Relaxed structures from a DFT study of the reaction Ge2H6(g) → Ge2H5* + H* (dissociative adsorption) at the two atoms of one dimer (bare Ge and bare Ge) on otherwise H-covered Si(001)-2×1

They can include metastable forms and reference structures, such as a clean host or a free molecule. Learned potentials proposed many of the starting structures, and made any amorphous part.

A slab (Ge4H52Si110), relaxed in r2SCAN+rVV10 with the first 64 atoms held:
166
Lattice="15.3748 0 0 0 15.3748 0 0 0 27.5" pbc="T T F"
H 1.922 0.789 6
H 5.766 0.789 6
H 9.609 0.789 6
H 13.453 0.789 6
H 1.922 3.055 6
H 5.766 3.055 6
H 9.609 3.055 6
H 13.453 3.055 6
H 1.922 4.633 6
H 5.766 4.633 6
H 9.609 4.633 6
H 13.453 4.633 6
H 1.922 6.899 6
H 5.766 6.899 6
H 9.609 6.899 6
H 13.453 6.899 6
H 1.922 8.476 6
H 5.766 8.476 6
H 9.609 8.476 6
H 13.453 8.476 6
H 1.922 10.742 6
H 5.766 10.742 6
H 9.609 10.742 6
H 13.453 10.742 6
H 1.922 12.32 6
H 5.766 12.32 6
H 9.609 12.32 6
H 13.453 12.32 6
H 1.922 14.586 6
H 5.766 14.586 6
H 9.609 14.586 6
H 13.453 14.586 6
Si 1.922 1.922 6.968
Si 5.766 1.922 6.968
Si 9.609 1.922 6.968
Si 13.453 1.922 6.968
Si 1.922 5.766 6.968
Si 5.766 5.766 6.968
Si 9.609 5.766 6.968
Si 13.453 5.766 6.968
Si 1.922 9.609 6.968
Si 5.766 9.609 6.968
Si 9.609 9.609 6.968
Si 13.453 9.609 6.968
Si 1.922 13.453 6.968
Si 5.766 13.453 6.968
Si 9.609 13.453 6.968
Si 13.453 13.453 6.968
Si 0 1.922 8.327
Si 3.844 1.922 8.327
Si 7.687 1.922 8.327
Si 11.531 1.922 8.327
Si 0 5.766 8.327
Si 3.844 5.766 8.327
Si 7.687 5.766 8.327
Si 11.531 5.766 8.327
Si 0 9.609 8.327
Si 3.844 9.609 8.327
Si 7.687 9.609 8.327
Si 11.531 9.609 8.327
Si 0 13.453 8.327
Si 3.844 13.453 8.327
Si 7.687 13.453 8.327
Si 11.531 13.453 8.327
Si 3.878 0 9.685
Si 7.655 0 9.684
Si 11.564 0.001 9.681
Si 15.342 0.001 9.681
Si 3.875 3.843 9.683
Si 7.657 3.844 9.684
Si 11.567 3.842 9.681
Si 15.341 3.844 9.683
Si 3.876 7.688 9.685
Si 7.659 7.688 9.686
Si 11.566 7.688 9.685
Si 15.34 7.688 9.685
Si 3.874 11.531 9.684
Si 7.654 11.53 9.686
Si 11.559 11.53 9.686
Si 15.338 11.531 9.684
Si 1.922 0.004 10.955
Si 1.922 3.845 10.957
Si 9.614 3.837 10.955
Si 1.922 7.69 10.96
Si 9.611 7.687 10.963
Si 1.919 11.533 10.957
Si 9.605 11.524 10.967
Si 9.61 15.372 10.956
Si 5.767 0 11.128
Si 13.454 0.003 11.119
Si 5.765 3.84 11.122
Si 13.454 3.846 11.125
Si 5.768 7.691 11.125
Si 13.454 7.686 11.128
Si 5.763 11.534 11.127
Si 13.45 11.528 11.125
Si 1.923 1.924 12.274
Si 9.615 1.918 12.273
Si 1.92 5.767 12.274
Si 9.657 5.76 12.271
Si 1.917 9.613 12.277
Si 9.64 9.6 12.296
Si 1.918 13.457 12.269
Si 9.613 13.452 12.273
Si 5.769 1.923 12.532
Si 13.454 1.922 12.521
Si 5.759 5.767 12.519
Si 13.437 5.763 12.529
Si 5.755 9.611 12.533
Si 13.43 9.609 12.528
Si 5.767 13.453 12.533
Si 13.449 13.457 12.515
Si 7.804 5.708 13.725
Si 0.108 1.925 13.765
Si 3.735 1.924 13.768
Si 7.804 1.917 13.769
Si 11.428 1.923 13.765
Si 0.099 5.765 13.757
Si 3.733 5.767 13.771
Si 11.433 5.831 13.805
Si 11.43 9.538 13.812
Si 0.091 9.612 13.754
Si 3.725 9.619 13.782
Si 7.785 9.655 13.774
Si 0.101 13.46 13.757
Si 3.729 13.459 13.763
Si 7.803 13.457 13.769
Si 11.428 13.452 13.762
Ge 8.707 7.669 14.754
Si 0.713 0.002 14.983
Si 3.121 0.003 14.986
Si 8.417 0 14.99
Si 10.825 -0.001 14.983
Si 0.713 3.849 14.984
Si 3.122 3.845 14.988
Si 8.444 3.831 14.981
Si 10.852 3.862 14.967
Si 0.692 7.69 14.975
Si 3.096 7.689 14.977
Si 0.691 11.535 14.974
Si 3.094 11.548 14.984
Si 10.859 11.513 14.968
Si 8.452 11.552 14.992
Ge 11.142 7.681 15.41
H 0.178 0 16.378
H 7.879 -0.001 16.383
H 0.18 3.847 16.379
H 3.658 3.848 16.383
H 11.359 3.836 16.373
H 7.889 3.869 16.369
H 0.17 7.689 16.374
H 3.601 7.68 16.384
H 5.548 10.028 16.429
H 0.162 11.537 16.37
H 7.918 11.547 16.387
H 11.367 11.544 16.373
H 3.599 11.577 16.388
H 3.657 15.373 16.38
H 11.359 15.373 16.378
H 5.904 6.283 16.482
H 8.03 7.556 16.53
Ge 6.719 7.218 17.365
Ge 5.74 9.366 17.784
H 4.406 9.213 18.498
H 7.274 6.472 18.572
H 6.706 10.178 18.634

A slab (Ge4H52Si110), relaxed in r2SCAN+rVV10 with the first 64 atoms held:
166
Lattice="15.3748 0 0 0 15.3748 0 0 0 27.5" pbc="T T F"
H 1.922 0.789 6
H 5.766 0.789 6
H 9.609 0.789 6
H 13.453 0.789 6
H 1.922 3.055 6
H 5.766 3.055 6
H 9.609 3.055 6
H 13.453 3.055 6
H 1.922 4.633 6
H 5.766 4.633 6
H 9.609 4.633 6
H 13.453 4.633 6
H 1.922 6.899 6
H 5.766 6.899 6
H 9.609 6.899 6
H 13.453 6.899 6
H 1.922 8.476 6
H 5.766 8.476 6
H 9.609 8.476 6
H 13.453 8.476 6
H 1.922 10.742 6
H 5.766 10.742 6
H 9.609 10.742 6
H 13.453 10.742 6
H 1.922 12.32 6
H 5.766 12.32 6
H 9.609 12.32 6
H 13.453 12.32 6
H 1.922 14.586 6
H 5.766 14.586 6
H 9.609 14.586 6
H 13.453 14.586 6
Si 1.922 1.922 6.968
Si 5.766 1.922 6.968
Si 9.609 1.922 6.968
Si 13.453 1.922 6.968
Si 1.922 5.766 6.968
Si 5.766 5.766 6.968
Si 9.609 5.766 6.968
Si 13.453 5.766 6.968
Si 1.922 9.609 6.968
Si 5.766 9.609 6.968
Si 9.609 9.609 6.968
Si 13.453 9.609 6.968
Si 1.922 13.453 6.968
Si 5.766 13.453 6.968
Si 9.609 13.453 6.968
Si 13.453 13.453 6.968
Si 0 1.922 8.327
Si 3.844 1.922 8.327
Si 7.687 1.922 8.327
Si 11.531 1.922 8.327
Si 0 5.766 8.327
Si 3.844 5.766 8.327
Si 7.687 5.766 8.327
Si 11.531 5.766 8.327
Si 0 9.609 8.327
Si 3.844 9.609 8.327
Si 7.687 9.609 8.327
Si 11.531 9.609 8.327
Si 0 13.453 8.327
Si 3.844 13.453 8.327
Si 7.687 13.453 8.327
Si 11.531 13.453 8.327
Si 3.877 0 9.685
Si 7.655 0 9.683
Si 11.567 0 9.682
Si 15.343 0 9.682
Si 3.873 3.843 9.682
Si 7.656 3.844 9.684
Si 11.565 3.844 9.685
Si 15.338 3.844 9.685
Si 3.874 7.687 9.684
Si 7.66 7.687 9.685
Si 11.567 7.687 9.687
Si 15.338 7.687 9.685
Si 3.873 11.532 9.682
Si 7.656 11.531 9.684
Si 11.565 11.531 9.685
Si 15.338 11.531 9.685
Si 1.922 0 10.958
Si 9.611 -0.001 10.954
Si 1.919 3.844 10.958
Si 9.61 3.844 10.96
Si 1.919 7.687 10.958
Si 9.612 7.688 10.964
Si 1.919 11.531 10.958
Si 9.61 11.531 10.959
Si 5.767 0 11.126
Si 13.456 -0.001 11.123
Si 5.763 3.837 11.118
Si 13.452 3.85 11.131
Si 5.768 7.687 11.119
Si 13.454 7.687 11.135
Si 5.763 11.537 11.118
Si 13.452 11.525 11.131
Si 1.922 1.922 12.274
Si 9.614 1.92 12.27
Si 1.917 5.766 12.274
Si 9.651 5.767 12.285
Si 1.917 9.609 12.274
Si 9.648 9.609 12.283
Si 1.922 13.453 12.274
Si 9.616 13.454 12.272
Si 5.767 1.922 12.529
Si 13.455 1.921 12.521
Si 5.752 5.762 12.514
Si 13.434 5.767 12.541
Si 5.752 9.612 12.514
Si 13.434 9.608 12.54
Si 5.767 13.453 12.528
Si 13.454 13.453 12.524
Si 7.786 5.703 13.736
Si 7.785 9.671 13.737
Si 0.109 1.922 13.766
Si 3.735 1.921 13.767
Si 7.802 1.915 13.765
Si 11.427 1.921 13.76
Si 0.103 5.767 13.765
Si 3.731 5.764 13.767
Si 11.426 5.835 13.821
Si 11.424 9.542 13.817
Si 0.102 9.608 13.765
Si 3.731 9.611 13.767
Si 0.109 13.452 13.766
Si 3.735 13.453 13.767
Si 7.802 13.459 13.763
Si 11.427 13.45 13.767
Ge 8.665 7.687 14.741
Si 0.717 0 14.985
Si 3.126 0 14.986
Si 8.414 0 14.987
Si 10.822 0 14.982
Si 0.715 3.846 14.985
Si 3.123 3.842 14.986
Si 8.441 3.825 14.986
Si 10.851 3.856 14.968
Si 0.716 7.687 14.986
Si 3.125 7.687 14.984
Si 0.715 11.529 14.985
Si 3.123 11.533 14.986
Si 10.845 11.514 14.974
Si 8.436 11.551 14.986
Ge 11.097 7.69 15.414
H 7.586 7.585 16.33
H 0.184 0 16.38
H 3.662 0 16.38
H 7.876 0 16.38
H 11.355 0.004 16.378
H 0.183 3.843 16.38
H 3.661 3.846 16.38
H 7.88 3.849 16.372
H 11.367 3.813 16.37
H 0.188 7.687 16.383
H 3.667 7.688 16.377
H 0.184 11.531 16.38
H 3.661 11.53 16.38
H 7.876 11.534 16.371
H 11.351 11.542 16.38
H 9.983 5.443 17.767
Ge 7.917 7.942 17.845
H 8.736 9.222 17.783
H 6.529 8.226 18.415
Ge 9.041 6.043 18.795
H 7.99 5.029 19.221
H 9.819 6.521 20.013
